Relaxed structures: amorphous Al0.8B0.2O0.91N0.39 on GaN

The learned potential PET-MAD made the insulator by melting and quenching. DFT then relaxed each cell, the stacks only partly.

A periodic stack with two interfaces, and hydrogen caps where the channel is cut (Al48B12Ga120H18N146O60), relaxed in r2SCAN:
404
Lattice="9.5674 5.5237 0 -9.5674 5.5237 0 0 0 47.4868" pbc="T T T"
Ga -1.601 2.733 0.015
Ga 1.623 8.356 0.025
Ga 1.529 2.826 0.157
Ga 3.121 5.514 0.222
Ga 6.375 5.522 0.181
Ga -4.798 8.274 0.292
N 3.157 1.871 0.643
N -4.857 4.601 0.553
N -1.621 4.613 0.636
N -3.195 7.343 0.587
N -0.025 7.432 0.554
N -0.006 1.822 0.653
N -7.976 4.639 0.651
N 4.745 4.595 0.696
N 7.972 4.602 0.688
N 1.489 4.673 0.725
N 3.183 7.363 0.673
N 6.351 7.375 0.71
Ga -4.8 4.607 2.53
Ga -0.012 1.825 2.592
Ga -3.191 1.856 2.626
Ga -7.974 4.618 2.564
Ga -1.596 4.603 2.57
Ga 1.566 4.614 2.648
Ga -6.393 7.347 2.615
Ga -3.168 7.349 2.594
Ga 0 7.376 2.554
Ga 3.191 7.382 2.619
Ga -1.575 10.123 2.602
Ga 4.785 4.609 2.669
N 0 0 3.237
N -4.784 2.762 3.237
N -1.595 2.762 3.237
N 1.595 2.762 3.237
N 4.784 2.762 3.237
N -6.378 5.524 3.237
N -3.189 5.524 3.237
N 0 5.524 3.237
N 3.189 5.524 3.237
N 6.378 5.524 3.237
N -1.595 8.286 3.237
N 1.595 8.286 3.237
Ga 0 0 5.194
Ga -4.784 2.762 5.194
Ga -1.595 2.762 5.194
Ga 1.595 2.762 5.194
Ga 4.784 2.762 5.194
Ga -6.378 5.524 5.194
Ga -3.189 5.524 5.194
Ga 0 5.524 5.194
Ga 3.189 5.524 5.194
Ga 6.378 5.524 5.194
Ga -1.595 8.286 5.194
Ga 1.595 8.286 5.194
N -3.189 1.841 5.835
N 0 1.841 5.835
N 3.189 1.841 5.835
N -7.973 4.603 5.835
N -4.784 4.603 5.835
N -1.595 4.603 5.835
N 1.595 4.603 5.835
N 4.784 4.603 5.835
N 7.973 4.603 5.835
N -3.189 7.365 5.835
N 0 7.365 5.835
N 3.189 7.365 5.835
Ga -3.189 1.841 7.792
Ga 0 1.841 7.792
Ga 3.189 1.841 7.792
Ga -7.973 4.603 7.792
Ga -4.784 4.603 7.792
Ga -1.595 4.603 7.792
Ga 1.595 4.603 7.792
Ga 4.784 4.603 7.792
Ga 7.973 4.603 7.792
Ga -3.189 7.365 7.792
Ga 0 7.365 7.792
Ga 3.189 7.365 7.792
N 0 0 8.432
N -4.784 2.762 8.432
N -1.595 2.762 8.432
N 1.595 2.762 8.432
N 4.784 2.762 8.432
N -6.378 5.524 8.432
N -3.189 5.524 8.432
N 0 5.524 8.432
N 3.189 5.524 8.432
N 6.378 5.524 8.432
N -1.595 8.286 8.432
N 1.595 8.286 8.432
Ga 0 0 10.389
Ga -4.784 2.762 10.389
Ga -1.595 2.762 10.389
Ga 1.595 2.762 10.389
Ga 4.784 2.762 10.389
Ga -6.378 5.524 10.389
Ga -3.189 5.524 10.389
Ga 0 5.524 10.389
Ga 3.189 5.524 10.389
Ga 6.378 5.524 10.389
Ga -1.595 8.286 10.389
Ga 1.595 8.286 10.389
N -3.189 1.841 11.029
N 0 1.841 11.029
N 3.189 1.841 11.029
N -7.973 4.603 11.029
N -4.784 4.603 11.029
N -1.595 4.603 11.029
N 1.595 4.603 11.029
N 4.784 4.603 11.029
N 7.973 4.603 11.029
N -3.189 7.365 11.029
N 0 7.365 11.029
N 3.189 7.365 11.029
H -3.189 1.841 12.049
H 0 1.841 12.049
H 3.189 1.841 12.049
H -7.973 4.603 12.049
H -1.595 4.603 12.049
H 4.784 4.603 12.049
H -3.189 7.365 12.049
H 0 7.365 12.049
H 3.189 7.365 12.049
H -3.189 1.841 16.009
H 0 1.841 16.009
H 3.189 1.841 16.009
H -7.973 4.603 16.009
H -1.595 4.603 16.009
H 4.784 4.603 16.009
H -3.189 7.365 16.009
H 0 7.365 16.009
H 3.189 7.365 16.009
N -3.189 1.841 17.029
N 0 1.841 17.029
N 3.189 1.841 17.029
N -7.973 4.603 17.029
N -4.784 4.603 17.029
N -1.595 4.603 17.029
N 1.595 4.603 17.029
N 4.784 4.603 17.029
N 7.973 4.603 17.029
N -3.189 7.365 17.029
N 0 7.365 17.029
N 3.189 7.365 17.029
Ga 0 0 17.669
Ga -4.784 2.762 17.669
Ga -1.595 2.762 17.669
Ga 1.595 2.762 17.669
Ga 4.784 2.762 17.669
Ga -6.378 5.524 17.669
Ga -3.189 5.524 17.669
Ga 0 5.524 17.669
Ga 3.189 5.524 17.669
Ga 6.378 5.524 17.669
Ga -1.595 8.286 17.669
Ga 1.595 8.286 17.669
N 0 0 19.626
N -4.784 2.762 19.626
N -1.595 2.762 19.626
N 1.595 2.762 19.626
N 4.784 2.762 19.626
N -6.378 5.524 19.626
N -3.189 5.524 19.626
N 0 5.524 19.626
N 3.189 5.524 19.626
N 6.378 5.524 19.626
N -1.595 8.286 19.626
N 1.595 8.286 19.626
Ga -3.189 1.841 20.266
Ga 0 1.841 20.266
Ga 3.189 1.841 20.266
Ga -7.973 4.603 20.266
Ga -4.784 4.603 20.266
Ga -1.595 4.603 20.266
Ga 1.595 4.603 20.266
Ga 4.784 4.603 20.266
Ga 7.973 4.603 20.266
Ga -3.189 7.365 20.266
Ga 0 7.365 20.266
Ga 3.189 7.365 20.266
N -3.189 1.841 22.223
N 0 1.841 22.223
N 3.189 1.841 22.223
N -7.973 4.603 22.223
N -4.784 4.603 22.223
N -1.595 4.603 22.223
N 1.595 4.603 22.223
N 4.784 4.603 22.223
N 7.973 4.603 22.223
N -3.189 7.365 22.223
N 0 7.365 22.223
N 3.189 7.365 22.223
Ga 0 0 22.863
Ga -4.784 2.762 22.863
Ga -1.595 2.762 22.863
Ga 1.595 2.762 22.863
Ga 4.784 2.762 22.863
Ga -6.378 5.524 22.863
Ga -3.189 5.524 22.863
Ga 0 5.524 22.863
Ga 3.189 5.524 22.863
Ga 6.378 5.524 22.863
Ga -1.595 8.286 22.863
Ga 1.595 8.286 22.863
N 0 0 24.82
N -4.784 2.762 24.82
N -1.595 2.762 24.82
N 1.595 2.762 24.82
N 4.784 2.762 24.82
N -6.378 5.524 24.82
N -3.189 5.524 24.82
N 0 5.524 24.82
N 3.189 5.524 24.82
N 6.378 5.524 24.82
N -1.595 8.286 24.82
N 1.595 8.286 24.82
Ga 0.008 1.825 25.425
Ga -1.594 4.609 25.427
Ga 6.386 7.358 25.412
Ga 3.199 1.847 25.481
Ga -7.963 4.606 25.481
Ga -4.787 4.61 25.469
Ga 1.599 4.604 25.496
Ga 4.76 4.6 25.489
Ga -3.182 7.385 25.455
Ga 0.001 7.363 25.502
Ga 3.183 7.354 25.485
Ga -1.572 10.116 25.458
N 0.035 1.78 27.332
N -1.597 4.598 27.347
N 6.428 7.312 27.33
N 3.229 1.866 27.437
N -7.907 4.61 27.428
N -4.769 4.609 27.445
N -3.148 7.422 27.361
N 3.209 7.351 27.437
N -1.514 10.092 27.398
N 1.609 4.584 27.465
N 4.734 4.617 27.456
N 0.044 7.333 27.473
Ga -4.731 2.731 27.95
Ga -1.539 2.748 27.883
Ga 6.408 5.444 27.886
Ga 1.584 2.725 28.011
Ga -3.16 5.566 27.969
Ga -9.517 5.501 28.094
Ga -0.002 5.467 28.064
Ga -6.337 5.558 28.098
Ga -4.733 8.299 28.113
Ga -1.549 8.279 28.143
Ga 1.648 8.295 28.086
Ga 3.162 5.557 28.25
O -1.476 2.549 29.707
O -3.131 5.999 29.74
O 5.223 7.933 29.7
O 1.156 2.45 29.807
O 6.592 5.343 29.752
O -0.413 5.16 29.882
O 1.682 8.444 29.934
O -6.291 6.029 29.966
O -4.456 8.304 29.952
O 0.416 10.806 29.954
N 2.776 5.759 30.123
N -1.448 8.293 30.094
Al 6.743 7.05 30.199
Al -1.584 6.403 30.53
Al -7.927 6.451 30.578
Al -3.07 9.243 30.657
Al -0.132 3.506 30.765
Al -4.631 6.404 30.823
Al 0.194 9.018 30.817
B 2.246 4.824 30.922
Al 2.309 7.309 31.238
Al -4.652 3.022 31.346
O -4.324 4.707 31.492
N 1.554 4.069 31.762
O 0.605 7.253 31.843
N -3.141 1.822 31.904
O -1.058 3.129 32.232
O -1.803 5.97 32.189
N 3.543 7.989 32.318
O 1.541 1.307 32.35
N 6.494 4.181 32.443
O 0.061 9.884 32.393
N -4.368 7.006 32.524
B -2.363 2.849 32.566
Al 2.244 2.924 33.021
Al -3.46 5.46 32.975
Al -0.397 6.534 33.121
Al 6.395 5.968 33.165
Al 0.346 0.358 33.315
Al -4.188 8.523 33.442
Al -1.457 9.537 33.37
N -3.146 3.544 33.589
N 8.134 5.869 33.925
Al 4.563 8.034 33.889
N 3.724 3.48 34.02
O -1.025 7.933 34.029
N -0.337 5.13 34.314
N 5.102 6.361 34.346
B 0.938 4.642 34.393
O 1.978 5.626 34.496
O 1.302 3.291 34.589
Al -1.869 4.216 34.709
Al 3.823 5.235 34.72
O -2.861 5.776 34.788
O 0.844 0.512 35.014
O -5.889 3.405 35.099
N -3.164 8.831 35.214
Al -2.093 7.252 35.338
Al -0.935 0.958 35.612
Al 2.897 3.135 35.689
O -1.285 2.827 35.96
B 7.051 4.154 35.991
B 2.803 8.715 36.056
Al 1.764 5.885 36.303
N 3.301 4.773 36.514
Al -7.754 5.975 36.495
N 2.082 7.618 36.622
O 2.833 1.771 36.66
N 7.886 4.99 36.688
O -1.366 7.072 36.849
O -7.084 4.403 36.928
Al -0.793 3.737 37.405
N 0.524 4.926 37.389
O 0.261 0.519 37.451
B -0.501 10.42 37.501
Al 1.77 8.711 38.017
O 0.022 9.268 38.161
Al 3.695 4.854 38.274
Al -0.989 7.713 38.343
B 0.901 5.456 38.633
O -1.766 3.642 38.772
B -3.708 8.592 38.947
O 4.672 6.156 39.117
N 4.607 3.476 39.165
O 0.337 6.719 39.173
N -2.449 8.294 39.225
N 2.091 5.102 39.411
O 2.7 8.169 39.411
O -5.259 6.289 39.766
O -4.588 3.991 39.922
Al 4.473 7.764 39.954
Al -2.781 3.675 40.128
Al 1.885 6.795 40.264
B -5.086 5.219 40.517
Al 4.721 5.2 40.712
Al -5.498 7.824 40.707
O -3.185 2.106 40.823
O 2.174 2.139 41.027
Al 1.961 3.956 40.974
Al -2.459 8.846 41.008
O -2.379 4.997 41.247
O 6.403 4.96 41.221
O 3.751 6.733 41.269
O -0.48 1.011 41.433
O 3.671 4.007 41.469
O -0.852 8.876 41.526
O -3.754 7.735 41.64
O 0.634 4.811 41.662
Al 7.381 6.401 41.728
O 1.645 7.566 41.819
Al 1.145 1.016 41.999
N -5.204 5.392 42.008
Al -3.451 6.11 42.241
Al -0.932 4.972 42.282
B 3.036 7.397 42.429
Al 0.624 8.891 42.358
B -6.275 4.476 42.495
N -7.729 4.835 42.687
O 3.666 8.689 42.665
O -1.815 6.303 43.277
O -1.181 3.729 43.479
O 3.026 6.563 43.523
O 0.985 1.885 43.611
N 7.415 6.339 43.631
O 0.212 8.454 44.005
Al -0.75 2.035 44.102
O 3.532 3.304 44.612
Al -0.973 7.285 44.564
Al 2.35 1.9 44.754
Al 1.469 10.052 44.793
Al 7.849 4.811 44.9
Al -1.753 4.48 45.013
Al 3.2 7.13 45.086
Al 6.422 7.07 45.05
B 2.74 4.093 45.348
N -6.852 5.818 45.466
O -1.901 8.509 45.513
N -0.087 10.82 45.509
N -1.743 2.691 45.645
O -3.183 5.277 45.579
O -0.511 5.793 45.568
O 4.821 7.642 45.654
O 2.161 8.454 45.71
O 1.631 3.311 45.827
O 2.939 5.407 45.817
O 6.467 5.469 45.851
Ga -6.447 5.556 47.251
Ga -3.246 5.472 47.368
Ga -0.085 5.59 47.435
Ga -1.648 8.357 47.406
Ga 0.007 11.041 47.352
Ga 4.784 8.266 47.482

A periodic stack with two interfaces, and hydrogen caps where the channel is cut (Al48B12Ga120H18N146O60), relaxed in r2SCAN:
404
Lattice="9.5674 5.5237 0 -9.5674 5.5237 0 0 0 47.6966" pbc="T T T"
Ga -1.684 8.339 0.006
Ga -6.294 5.527 0.089
Ga 0.02 5.556 0.081
Ga -3.177 5.555 0.176
Ga -4.77 8.277 0.298
N 0.005 1.855 0.514
N -3.193 1.893 0.588
N 1.607 4.585 0.606
N 8.046 4.662 0.586
N 3.188 7.308 0.586
N -0.048 7.414 0.61
N 1.664 10.05 0.606
N -4.741 4.568 0.694
N -1.552 4.62 0.687
N 4.865 4.646 0.667
N -6.403 7.344 0.766
N -3.154 7.383 0.797
Ga 0.002 1.843 2.537
Ga 3.186 7.357 2.54
Ga -3.197 1.853 2.558
Ga -4.784 4.59 2.618
Ga -1.584 4.6 2.62
Ga 1.605 4.597 2.567
Ga 4.792 4.63 2.601
Ga 7.983 4.615 2.563
Ga -0.004 7.382 2.576
Ga 1.601 10.106 2.559
Ga 3.174 1.833 2.658
Ga -3.176 7.369 2.682
N 0 0 3.237
N -4.784 2.762 3.237
N -1.595 2.762 3.237
N 1.595 2.762 3.237
N 4.784 2.762 3.237
N -6.378 5.524 3.237
N -3.189 5.524 3.237
N 0 5.524 3.237
N 3.189 5.524 3.237
N 6.378 5.524 3.237
N -1.595 8.286 3.237
N 1.595 8.286 3.237
Ga 0 0 5.194
Ga -4.784 2.762 5.194
Ga -1.595 2.762 5.194
Ga 1.595 2.762 5.194
Ga 4.784 2.762 5.194
Ga -6.378 5.524 5.194
Ga -3.189 5.524 5.194
Ga 0 5.524 5.194
Ga 3.189 5.524 5.194
Ga 6.378 5.524 5.194
Ga -1.595 8.286 5.194
Ga 1.595 8.286 5.194
N -3.189 1.841 5.835
N 0 1.841 5.835
N 3.189 1.841 5.835
N -7.973 4.603 5.835
N -4.784 4.603 5.835
N -1.595 4.603 5.835
N 1.595 4.603 5.835
N 4.784 4.603 5.835
N 7.973 4.603 5.835
N -3.189 7.365 5.835
N 0 7.365 5.835
N 3.189 7.365 5.835
Ga -3.189 1.841 7.792
Ga 0 1.841 7.792
Ga 3.189 1.841 7.792
Ga -7.973 4.603 7.792
Ga -4.784 4.603 7.792
Ga -1.595 4.603 7.792
Ga 1.595 4.603 7.792
Ga 4.784 4.603 7.792
Ga 7.973 4.603 7.792
Ga -3.189 7.365 7.792
Ga 0 7.365 7.792
Ga 3.189 7.365 7.792
N 0 0 8.432
N -4.784 2.762 8.432
N -1.595 2.762 8.432
N 1.595 2.762 8.432
N 4.784 2.762 8.432
N -6.378 5.524 8.432
N -3.189 5.524 8.432
N 0 5.524 8.432
N 3.189 5.524 8.432
N 6.378 5.524 8.432
N -1.595 8.286 8.432
N 1.595 8.286 8.432
Ga 0 0 10.389
Ga -4.784 2.762 10.389
Ga -1.595 2.762 10.389
Ga 1.595 2.762 10.389
Ga 4.784 2.762 10.389
Ga -6.378 5.524 10.389
Ga -3.189 5.524 10.389
Ga 0 5.524 10.389
Ga 3.189 5.524 10.389
Ga 6.378 5.524 10.389
Ga -1.595 8.286 10.389
Ga 1.595 8.286 10.389
N -3.189 1.841 11.029
N 0 1.841 11.029
N 3.189 1.841 11.029
N -7.973 4.603 11.029
N -4.784 4.603 11.029
N -1.595 4.603 11.029
N 1.595 4.603 11.029
N 4.784 4.603 11.029
N 7.973 4.603 11.029
N -3.189 7.365 11.029
N 0 7.365 11.029
N 3.189 7.365 11.029
H -3.189 1.841 12.049
H 0 1.841 12.049
H 3.189 1.841 12.049
H -7.973 4.603 12.049
H -1.595 4.603 12.049
H 4.784 4.603 12.049
H -3.189 7.365 12.049
H 0 7.365 12.049
H 3.189 7.365 12.049
H -3.189 1.841 16.009
H 0 1.841 16.009
H 3.189 1.841 16.009
H -7.973 4.603 16.009
H -1.595 4.603 16.009
H 4.784 4.603 16.009
H -3.189 7.365 16.009
H 0 7.365 16.009
H 3.189 7.365 16.009
N -3.189 1.841 17.029
N 0 1.841 17.029
N 3.189 1.841 17.029
N -7.973 4.603 17.029
N -4.784 4.603 17.029
N -1.595 4.603 17.029
N 1.595 4.603 17.029
N 4.784 4.603 17.029
N 7.973 4.603 17.029
N -3.189 7.365 17.029
N 0 7.365 17.029
N 3.189 7.365 17.029
Ga 0 0 17.669
Ga -4.784 2.762 17.669
Ga -1.595 2.762 17.669
Ga 1.595 2.762 17.669
Ga 4.784 2.762 17.669
Ga -6.378 5.524 17.669
Ga -3.189 5.524 17.669
Ga 0 5.524 17.669
Ga 3.189 5.524 17.669
Ga 6.378 5.524 17.669
Ga -1.595 8.286 17.669
Ga 1.595 8.286 17.669
N 0 0 19.626
N -4.784 2.762 19.626
N -1.595 2.762 19.626
N 1.595 2.762 19.626
N 4.784 2.762 19.626
N -6.378 5.524 19.626
N -3.189 5.524 19.626
N 0 5.524 19.626
N 3.189 5.524 19.626
N 6.378 5.524 19.626
N -1.595 8.286 19.626
N 1.595 8.286 19.626
Ga -3.189 1.841 20.266
Ga 0 1.841 20.266
Ga 3.189 1.841 20.266
Ga -7.973 4.603 20.266
Ga -4.784 4.603 20.266
Ga -1.595 4.603 20.266
Ga 1.595 4.603 20.266
Ga 4.784 4.603 20.266
Ga 7.973 4.603 20.266
Ga -3.189 7.365 20.266
Ga 0 7.365 20.266
Ga 3.189 7.365 20.266
N -3.189 1.841 22.223
N 0 1.841 22.223
N 3.189 1.841 22.223
N -7.973 4.603 22.223
N -4.784 4.603 22.223
N -1.595 4.603 22.223
N 1.595 4.603 22.223
N 4.784 4.603 22.223
N 7.973 4.603 22.223
N -3.189 7.365 22.223
N 0 7.365 22.223
N 3.189 7.365 22.223
Ga 0 0 22.863
Ga -4.784 2.762 22.863
Ga -1.595 2.762 22.863
Ga 1.595 2.762 22.863
Ga 4.784 2.762 22.863
Ga -6.378 5.524 22.863
Ga -3.189 5.524 22.863
Ga 0 5.524 22.863
Ga 3.189 5.524 22.863
Ga 6.378 5.524 22.863
Ga -1.595 8.286 22.863
Ga 1.595 8.286 22.863
N 0 0 24.82
N -4.784 2.762 24.82
N -1.595 2.762 24.82
N 1.595 2.762 24.82
N 4.784 2.762 24.82
N -6.378 5.524 24.82
N -3.189 5.524 24.82
N 0 5.524 24.82
N 3.189 5.524 24.82
N 6.378 5.524 24.82
N -1.595 8.286 24.82
N 1.595 8.286 24.82
Ga 3.192 1.85 25.444
Ga -4.784 4.611 25.402
Ga 3.181 7.355 25.42
Ga 1.589 10.126 25.445
Ga -0.003 1.83 25.477
Ga -1.589 4.592 25.486
Ga 1.59 4.604 25.479
Ga 4.775 4.601 25.457
Ga 7.973 4.602 25.493
Ga -3.188 7.385 25.476
Ga -0.015 7.368 25.508
Ga 6.381 7.362 25.452
N -4.782 4.629 27.319
N 3.167 7.334 27.333
N -0.024 1.799 27.429
N 3.179 1.855 27.379
N 1.554 4.591 27.436
N 4.741 4.593 27.385
N -3.192 7.409 27.437
N 6.344 7.359 27.414
N 1.593 10.107 27.373
N -1.61 4.558 27.482
N 7.941 4.617 27.458
N -0.053 7.377 27.507
Ga -6.392 5.523 27.931
Ga -3.202 5.549 27.944
Ga 4.729 8.305 27.881
Ga 1.569 2.736 28.005
Ga 6.311 5.509 28.024
Ga 1.616 8.267 28
Ga -1.619 2.683 28.087
Ga 4.746 2.783 28.094
Ga -0.025 5.511 28.15
Ga 3.155 5.523 28.071
Ga 0.012 10.98 28.149
Ga -1.638 8.346 28.195
O -5.06 3.091 29.691
O -6.146 5.658 29.777
O -3.429 5.71 29.803
O 1.902 8.293 29.82
O -1.564 2.14 29.936
O 1.583 2.363 29.864
O 5.944 5.563 29.869
N 4.641 2.829 30.047
N 0.037 5.443 30.038
N 3.172 5.66 29.958
N 0.142 10.84 30.021
O -2.054 8.483 30.084
Al -4.772 4.683 30.424
Al 0.1 1.537 30.571
Al 4.56 4.628 30.641
Al -6.414 7.295 30.57
Al -3.362 7.359 30.629
Al 3.406 7.466 30.704
Al 1.147 9.565 30.806
Al 6.719 6.792 30.913
B -0.801 5.003 30.99
Al 1.608 5.563 31.02
Al -1.526 9.488 31.634
O 5.238 7.473 31.697
O 0.018 8.718 31.944
N -1.313 4.51 32.095
N 7.495 5.724 32.144
O 2.331 9.62 32.108
O 0.252 1.918 32.248
N -4.531 4.379 32.233
O -6.239 6.825 32.168
N 2.35 6.866 32.166
N -3.115 6.833 32.32
O 1.586 4.369 32.396
O 4.484 4.858 32.464
B -4.409 2.981 32.69
Al -2.886 5.142 32.878
Al -6.144 5.272 32.873
Al 1.427 8.221 33.027
O -2.767 9.044 32.969
Al 0.024 3.521 33.069
Al 2.874 5.404 33.197
Al 6.107 5.134 33.32
B -3.304 7.795 33.303
Al -0.871 0.972 33.357
O -1.472 2.516 33.916
O -4.346 2.715 33.964
O -0.043 10.819 34.193
O -6.719 5.309 34.484
O -2.67 4.994 34.62
N -3.992 7.632 34.593
N 1.469 8.314 34.808
B 4.34 2.531 34.928
O 0.231 3.954 34.854
O 2.571 5.508 34.925
O 6.069 5.81 34.853
Al 1.241 10.103 35.053
Al -1.584 3.679 35.248
N 3.076 2.613 35.345
Al 5.7 7.394 35.434
Al 1.839 4.002 35.694
Al -3.35 6.23 35.84
Al 2.422 7.145 35.806
Al -6.51 6.294 35.922
O 4.13 7.526 36.208
O -2.615 2.804 36.396
O -8.024 5.494 36.583
O -1.874 6.465 36.652
N -4.916 5.888 36.762
O 1.574 4.232 37.337
N 2.138 7.168 37.744
Al 3.826 8.063 37.88
B -5.368 5.413 38.006
O -6.242 4.247 38.053
Al -7.995 4.77 38.206
Al -2.647 2.925 38.313
Al -1.685 6.156 38.33
B 0.882 7.607 38.413
Al 1.72 5.45 38.486
O -2.129 4.536 38.695
O 5.283 7.963 38.706
N 5.822 4.47 38.828
O 0.135 6.427 38.782
B -3.197 8.773 38.784
N 0.523 8.913 38.807
O -1.797 1.571 38.985
N -2.673 7.592 39.136
O -5.361 6.087 39.222
O -7.754 6.053 39.329
Al 6.875 5.833 39.671
B -6.554 6.197 39.907
N 2.732 4.979 40.011
Al 4.56 4.627 40.215
Al -0.325 9.182 40.396
O 7.993 4.89 40.719
O 5.53 5.996 40.933
Al -3.092 7.682 40.929
B 1.92 4.794 41.074
O 4.896 3.142 41.188
O -6.527 6.444 41.269
O -1.327 7.919 41.458
O 0.696 10.045 41.603
N 1.081 4.526 42.039
O -3.9 6.463 41.988
Al 8.646 5.034 42.435
Al -7.762 5.716 42.417
Al -5.474 7.523 42.419
Al 5.745 6.356 42.629
O -0.084 1.106 42.852
B 0.374 5.088 43.093
Al -0.969 2.539 43.204
O 6.927 5.164 43.218
B -3.42 5.895 43.163
Al -0.916 7.584 43.168
O -2.696 2.202 43.375
O 4.285 6.669 43.434
O 2.59 1.655 43.463
O -0.658 4.217 43.677
N 0.504 6.432 43.661
O -4.126 4.886 43.765
N -2.318 6.525 43.846
N -7.179 4.649 43.87
O -4.731 8.275 43.923
N -0.65 9.292 43.892
Al -5.519 4.336 44.701
Al 0.989 9.372 44.709
Al 7.47 4.55 44.799
Al 3.454 6.816 44.937
Al -7.387 6.312 45.026
Al -3.214 2.155 45.128
Al -1.72 5.09 45.058
B 0.657 6.615 45.084
Al 3.598 3.389 45.197
Al -3.494 7.436 45.196
N 1.514 7.716 45.611
N 4.625 8.237 45.639
N 3.347 5.162 45.704
O 2.075 2.464 45.828
O -1.961 3.297 45.794
O -8.884 5.392 45.802
O 6.855 5.996 45.791
O -0.149 5.743 45.892
O -2.347 8.695 45.927
O -6.022 5.54 45.966
O -2.985 5.886 46.102
O -4.831 8.029 46.233
Ga 1.658 2.742 47.637
Ga 3.241 5.444 47.556
Ga -9.44 5.512 47.608
Ga 1.598 8.176 47.559
Ga 4.73 8.303 47.595
Ga -1.605 2.836 47.656
Ga 6.441 5.579 47.655
